Relaxed structures: Fm-3m TaC(100) on Pnma NiSi(001)

10 cells of TaC(100) on 6 of NiSi(001), with [021] along [010]; the film is strained by +2.6% and +0.2% in the plane and −0.2% along its normal. The learned potential PET-MAD placed the film on the substrate, for up to three pairs of terminations. DFT then relaxed up to 6 Å on each side of the interface, with the rest of the substrate held and the rest of the film rigid, and the same atoms of each slab alone.

The interface (60 C, 60 Ni, 60 Si and 60 Ta atoms), relaxed in r2SCAN+rVV10:
240
Lattice="9.9855 0 0 0 10.218 0 0 0 40.32" pbc="T T F"
Si 2.498 0.936 7.371
Si 5.826 0.936 7.371
Si 9.155 0.936 7.371
Si 2.498 6.045 7.371
Si 5.826 6.045 7.371
Si 9.155 6.045 7.371
Ni 0.832 2.421 7.788
Ni 4.16 2.421 7.788
Ni 7.489 2.421 7.788
Ni 0.832 7.53 7.788
Ni 4.16 7.53 7.788
Ni 7.489 7.53 7.788
Ni 0.833 5.022 8.45
Ni 4.161 5.022 8.45
Ni 7.49 5.022 8.45
Ni 0.833 10.131 8.45
Ni 4.161 10.131 8.45
Ni 7.49 10.131 8.45
Si 2.496 3.463 8.925
Si 5.825 3.463 8.925
Si 9.153 3.463 8.925
Si 2.496 8.572 8.925
Si 5.825 8.572 8.925
Si 9.153 8.572 8.925
Si 0.832 1.612 9.943
Si 4.161 1.612 9.943
Si 7.489 1.612 9.943
Si 0.832 6.721 9.943
Si 4.161 6.721 9.943
Si 7.489 6.721 9.943
Ni 2.496 0.024 10.497
Ni 5.825 0.024 10.497
Ni 9.153 0.024 10.497
Ni 2.496 5.133 10.497
Ni 5.825 5.133 10.497
Ni 9.153 5.133 10.497
Ni 2.496 2.599 11.158
Ni 5.825 2.599 11.158
Ni 9.153 2.599 11.158
Ni 2.496 7.708 11.158
Ni 5.825 7.708 11.158
Ni 9.153 7.708 11.158
Si 0.833 4.193 11.755
Si 4.161 4.193 11.755
Si 7.49 4.193 11.755
Si 0.833 9.302 11.755
Si 4.161 9.302 11.755
Si 7.49 9.302 11.755
Si 2.496 0.914 12.669
Si 5.825 0.914 12.669
Si 9.153 0.914 12.669
Si 2.496 6.023 12.669
Si 5.825 6.023 12.669
Si 9.153 6.023 12.669
Ni 0.832 2.513 13.258
Ni 4.161 2.513 13.258
Ni 7.489 2.513 13.258
Ni 0.832 7.622 13.258
Ni 4.161 7.622 13.258
Ni 7.489 7.622 13.258
Ni 0.832 5.068 13.941
Ni 4.161 5.068 13.941
Ni 7.489 5.068 13.941
Ni 0.832 10.177 13.941
Ni 4.161 10.177 13.941
Ni 7.489 10.177 13.941
Si 2.496 3.469 14.529
Si 5.825 3.469 14.529
Si 9.153 3.469 14.529
Si 2.496 8.578 14.529
Si 5.825 8.578 14.529
Si 9.153 8.578 14.529
Si 4.156 1.621 15.444
Si 0.798 6.747 15.449
Si 7.51 6.747 15.423
Si 0.841 1.635 15.468
Si 7.497 1.625 15.474
Si 4.165 6.751 15.525
Ni 9.133 5.117 16.011
Ni 2.466 5.163 16.028
Ni 2.434 0.019 16.115
Ni 9.167 0.039 16.123
Ni 5.825 0.058 16.053
Ni 5.893 5.121 16.086
Ni 2.553 2.535 16.715
Ni 9.158 2.525 16.731
Ni 5.811 2.613 16.711
Ni 2.381 7.734 16.735
Ni 5.913 7.67 16.676
Ni 9.134 7.724 16.698
Si 0.845 4.091 17.249
Si 4.145 4.177 17.221
Si 4.174 9.299 17.302
Si 7.536 4.097 17.401
Si 7.468 9.326 17.358
Si 0.75 9.348 17.5
Si 9.131 5.966 18.133
Si 5.702 0.98 18.248
Si 6 5.974 18.336
Si 2.252 6.081 18.346
Si 2.655 0.851 18.41
Ni 4.173 7.414 18.426
Si 9.07 0.987 18.481
Ni 1.08 2.385 18.761
Ni 7.518 7.553 18.779
Ni 4.289 2.645 18.909
Ni 7.36 2.539 19.037
Ni 0.439 7.612 18.97
Ni 4.095 5.146 19.227
Si 2.484 8.529 19.32
Ni 0.654 4.875 19.376
Ni 7.182 10.159 19.485
Ni 7.946 4.911 19.694
Ni 4.322 10.053 19.689
Ni 0.74 10.092 19.756
Si 2.571 3.719 20.041
Si 5.604 8.072 19.984
Si 9.453 3.061 20.054
Si 5.831 4.087 20.073
Si 8.787 8.764 20.093
C 3.886 0.421 21.76
C 8.872 5.544 21.812
C 4.969 7.576 21.79
C 6.88 1.44 21.86
C 9.856 2.519 21.855
C 2.867 3.494 21.891
C 5.842 4.497 21.922
C 1.948 6.576 21.892
C 7.97 8.591 21.915
C 0.929 9.675 21.854
Ta 8.837 0.445 22.018
Ta 1.906 1.419 21.983
Ta 4.89 2.349 22.032
Ta 7.776 3.409 22.044
Ta 3.85 5.593 22.003
Ta 7.041 6.606 21.99
Ta 2.903 8.611 21.999
Ta 5.895 9.741 22.049
Ta 0.879 4.672 22.067
Ta 0.037 7.527 22.058
C 8.901 0.433 24.126
C 1.89 1.458 24.091
C 4.877 2.487 24.136
Ta 9.864 2.506 24.129
Ta 2.874 3.517 24.118
Ta 5.893 4.522 24.118
C 3.917 5.55 24.112
C 6.905 6.569 24.112
Ta 4.918 7.602 24.111
C 2.914 8.618 24.135
Ta 7.912 8.611 24.129
Ta 0.923 9.626 24.136
Ta 3.9 0.417 24.151
Ta 6.884 1.454 24.183
C 7.88 3.509 24.162
C 0.903 4.533 24.163
Ta 8.899 5.548 24.158
Ta 1.939 6.599 24.193
C 9.901 7.6 24.161
C 5.907 9.628 24.162
Ta 8.896 0.446 26.335
Ta 1.9 1.472 26.309
Ta 4.887 2.471 26.327
Ta 7.892 3.498 26.343
Ta 0.894 4.508 26.334
Ta 3.894 5.543 26.327
Ta 6.903 6.578 26.327
C 4.907 7.589 26.346
Ta 9.908 7.592 26.34
Ta 2.917 8.628 26.33
Ta 5.904 9.635 26.337
C 3.9 0.443 26.355
C 6.891 1.46 26.373
C 9.888 2.479 26.355
C 2.9 3.502 26.356
C 5.896 4.529 26.356
C 8.892 5.548 26.362
C 1.909 6.573 26.382
C 7.903 8.616 26.358
C 0.906 9.642 26.351
Ta 3.902 0.44 28.561
C 8.895 0.44 28.561
C 1.905 1.462 28.561
Ta 6.898 1.462 28.561
C 4.901 2.484 28.561
Ta 9.893 2.484 28.561
Ta 2.903 3.506 28.561
C 7.896 3.506 28.561
C 0.906 4.527 28.561
Ta 5.899 4.527 28.561
C 3.902 5.549 28.561
Ta 8.895 5.549 28.561
Ta 1.905 6.571 28.561
C 6.898 6.571 28.561
Ta 4.901 7.593 28.561
C 9.893 7.593 28.561
C 2.903 8.615 28.561
Ta 7.896 8.615 28.561
Ta 0.906 9.636 28.561
C 5.899 9.636 28.561
Ta 8.896 0.44 30.727
Ta 1.906 1.462 30.727
Ta 4.901 2.483 30.727
Ta 7.897 3.505 30.727
Ta 0.907 4.527 30.727
Ta 3.903 5.549 30.727
Ta 6.898 6.571 30.727
Ta 9.894 7.592 30.727
Ta 2.904 8.614 30.727
Ta 5.9 9.636 30.727
C 3.903 0.441 30.8
C 6.898 1.463 30.8
C 9.894 2.485 30.8
C 2.904 3.506 30.8
C 5.9 4.528 30.8
C 8.896 5.55 30.8
C 1.906 6.572 30.8
C 4.901 7.593 30.8
C 7.897 8.615 30.8
C 0.907 9.637 30.8
Ta 3.907 0.444 32.851
Ta 6.902 1.466 32.851
Ta 9.898 2.488 32.851
Ta 2.908 3.51 32.851
Ta 5.904 4.532 32.851
Ta 8.9 5.553 32.851
Ta 1.91 6.575 32.851
Ta 4.905 7.597 32.851
Ta 7.901 8.619 32.851
Ta 0.911 9.64 32.851
C 8.9 0.441 33.063
C 1.91 1.463 33.063
C 4.905 2.485 33.063
C 7.901 3.507 33.063
C 0.911 4.529 33.063
C 3.907 5.55 33.063
C 6.902 6.572 33.063
C 9.898 7.594 33.063
C 2.908 8.616 33.063
C 5.904 9.637 33.063

The strained slab of Fm-3m TaC(100) alone (60 C and 60 Ta atoms), relaxed in r2SCAN+rVV10:
120
Lattice="9.9855 0 0 0 10.218 0 0 0 25.6" pbc="T T F"
C 3.911 0.385 7.199
C 6.907 1.407 7.199
C 9.902 2.429 7.199
C 2.913 3.45 7.199
C 5.908 4.472 7.199
C 8.904 5.494 7.199
C 1.914 6.516 7.199
C 4.91 7.538 7.199
C 7.905 8.559 7.199
C 0.915 9.581 7.199
Ta 8.904 0.386 7.395
Ta 1.914 1.407 7.395
Ta 4.91 2.429 7.395
Ta 7.905 3.451 7.395
Ta 0.916 4.473 7.395
Ta 3.911 5.495 7.395
Ta 6.907 6.516 7.395
Ta 9.903 7.538 7.395
Ta 2.913 8.56 7.395
Ta 5.908 9.582 7.395
Ta 3.912 0.386 9.522
C 8.904 0.386 9.456
C 1.915 1.408 9.456
Ta 6.907 1.407 9.522
C 4.91 2.429 9.456
Ta 9.903 2.429 9.522
Ta 2.913 3.451 9.522
C 7.906 3.451 9.456
C 0.916 4.473 9.456
Ta 5.909 4.473 9.522
C 3.912 5.495 9.456
Ta 8.904 5.495 9.522
Ta 1.915 6.516 9.522
C 6.907 6.517 9.456
Ta 4.91 7.538 9.522
C 9.903 7.538 9.456
C 2.913 8.56 9.456
Ta 7.906 8.56 9.522
Ta 0.916 9.582 9.522
C 5.909 9.582 9.456
C 3.912 0.385 11.717
Ta 8.905 0.385 11.665
Ta 1.915 1.407 11.665
C 6.907 1.407 11.717
Ta 4.91 2.429 11.665
C 9.903 2.428 11.717
C 2.913 3.45 11.717
Ta 7.906 3.45 11.665
Ta 0.916 4.472 11.665
C 5.909 4.472 11.717
Ta 3.912 5.494 11.665
C 8.905 5.494 11.717
C 1.915 6.516 11.717
Ta 6.907 6.516 11.665
C 4.91 7.537 11.717
Ta 9.903 7.537 11.665
Ta 2.913 8.559 11.665
C 7.906 8.559 11.717
C 0.916 9.581 11.717
Ta 5.909 9.581 11.665
Ta 3.911 0.385 13.905
C 8.904 0.385 13.905
C 1.914 1.407 13.905
Ta 6.907 1.407 13.905
C 4.909 2.429 13.905
Ta 9.902 2.429 13.905
Ta 2.912 3.451 13.905
C 7.905 3.451 13.905
C 0.915 4.473 13.905
Ta 5.908 4.473 13.905
C 3.911 5.494 13.905
Ta 8.904 5.494 13.905
Ta 1.914 6.516 13.905
C 6.907 6.516 13.905
Ta 4.909 7.538 13.905
C 9.902 7.538 13.905
C 2.912 8.56 13.905
Ta 7.905 8.56 13.905
Ta 0.915 9.582 13.905
C 5.908 9.582 13.905
C 3.912 0.386 16.145
Ta 8.904 0.385 16.071
Ta 1.915 1.407 16.071
C 6.907 1.408 16.145
Ta 4.91 2.429 16.071
C 9.903 2.43 16.145
C 2.913 3.451 16.145
Ta 7.906 3.45 16.071
Ta 0.916 4.472 16.071
C 5.909 4.473 16.145
Ta 3.912 5.494 16.071
C 8.904 5.495 16.145
C 1.915 6.517 16.145
Ta 6.907 6.516 16.071
C 4.91 7.539 16.145
Ta 9.903 7.537 16.071
Ta 2.913 8.559 16.071
C 7.906 8.56 16.145
C 0.916 9.582 16.145
Ta 5.909 9.581 16.071
Ta 3.916 0.389 18.195
Ta 6.911 1.411 18.195
Ta 9.907 2.433 18.195
Ta 2.917 3.455 18.195
Ta 5.913 4.477 18.195
Ta 8.909 5.498 18.195
Ta 1.919 6.52 18.195
Ta 4.914 7.542 18.195
Ta 7.91 8.564 18.195
Ta 0.92 9.586 18.195
C 8.909 0.386 18.408
C 1.919 1.408 18.408
C 4.914 2.43 18.408
C 7.91 3.452 18.408
C 0.92 4.474 18.408
C 3.916 5.495 18.408
C 6.911 6.517 18.408
C 9.907 7.539 18.408
C 2.917 8.561 18.408
C 5.913 9.583 18.408
